Relaxed structures: In0.625Ga0.375As/AlAs0.5625Sb0.4375 on InP(001)

Each layer is strained to the substrate's lattice, and an alloy is one quasirandom cell.

A superlattice of the two layers (Al24As39Ga7In17Sb9), relaxed in r2SCAN:
96
Lattice="8.3226 0 0 0 8.3226 0 0 0 35.5113" pbc="T T T"
In 0.005 0.006 0.64
In 4.16 0.085 0.711
Ga 4.132 4.093 0.701
In 0.036 4.152 0.687
As 6.142 4.139 2.108
As 6.264 0.011 2.237
As 2.189 4.138 2.19
As 2.062 0.011 2.265
In 6.199 6.196 3.729
In 2.104 2.102 3.83
In 6.222 2.119 3.764
In 2.126 6.211 3.794
As 8.295 2.182 5.334
As 8.294 6.131 5.29
As 4.195 2.072 5.416
As 4.195 6.245 5.409
Ga 4.196 4.16 6.758
Ga 8.277 4.167 6.756
Ga 4.208 8.319 6.783
In 8.275 8.307 6.769
As 2.077 4.163 8.03
As 2.186 8.318 8.143
As 6.233 4.162 8.205
As 6.134 8.318 8.318
In 2.116 2.119 9.644
Ga 6.2 2.114 9.644
In 2.117 6.201 9.649
Ga 6.2 6.205 9.647
As 8.219 2.076 11.038
As 8.219 6.244 11.04
As 4.261 2.186 11.165
As 4.262 6.133 11.162
In 8.279 -0.001 12.624
Ga 4.224 4.163 12.631
In 8.273 4.159 12.607
In 4.2 8.317 12.628
As 2.18 4.165 14.006
As 6.152 4.165 14.15
As 2.079 8.315 14.151
As 6.239 8.315 14.241
In 2.116 2.133 15.654
In 2.098 6.184 15.674
In 6.212 2.102 15.754
In 6.226 6.217 15.775
As 0.035 2.122 17.25
As 4.129 2.105 17.338
As 0.034 6.205 17.302
As 4.127 6.214 17.339
Al 0.098 0.026 18.553
Al 4.058 8.32 18.627
Al 0.01 4.139 18.675
Al 4.156 4.161 18.721
As 2.052 0.019 20.045
Sb 6.265 0.011 20.069
As 2.063 4.146 20.056
As 6.264 4.138 20.084
Al 2.068 2.087 21.445
Al 2.001 6.241 21.378
Al 6.353 6.138 21.523
Al 6.25 2.171 21.585
As 0.052 2.096 22.888
As 4.104 2.1 22.882
As 0.07 6.227 22.902
Sb 4.123 6.234 22.941
Al 0.099 0.01 24.255
Al 0.115 4.153 24.275
Al 4.052 0.136 24.373
Al 4.036 4.036 24.395
As 2.036 0.043 25.797
Sb 6.276 0.049 25.8
As 2.033 4.122 25.806
Sb 6.276 4.12 25.807
Al 2.066 6.233 27.119
Al 1.974 2.094 27.239
Al 6.242 6.25 27.332
Al 6.382 2.079 27.457
As 0.086 2.097 28.835
Sb 4.113 2.097 28.808
Sb 0.063 6.239 28.831
Sb 4.087 6.223 28.815
Al 0.127 0.121 30.295
Al 0.038 4.053 30.339
Al 4.018 0.005 30.375
Al 4.137 4.152 30.445
As 6.283 4.115 31.738
As 2.051 0.045 31.839
Sb 6.254 0.032 31.774
As 2.049 4.129 31.792
Al 1.98 6.226 33.121
Al 2.089 2.113 33.242
Al 6.361 6.118 33.172
Al 6.228 2.193 33.294
As 0.014 2.103 34.579
As 0.025 6.217 34.584
Sb 4.153 6.154 34.617
As 4.144 2.192 34.656
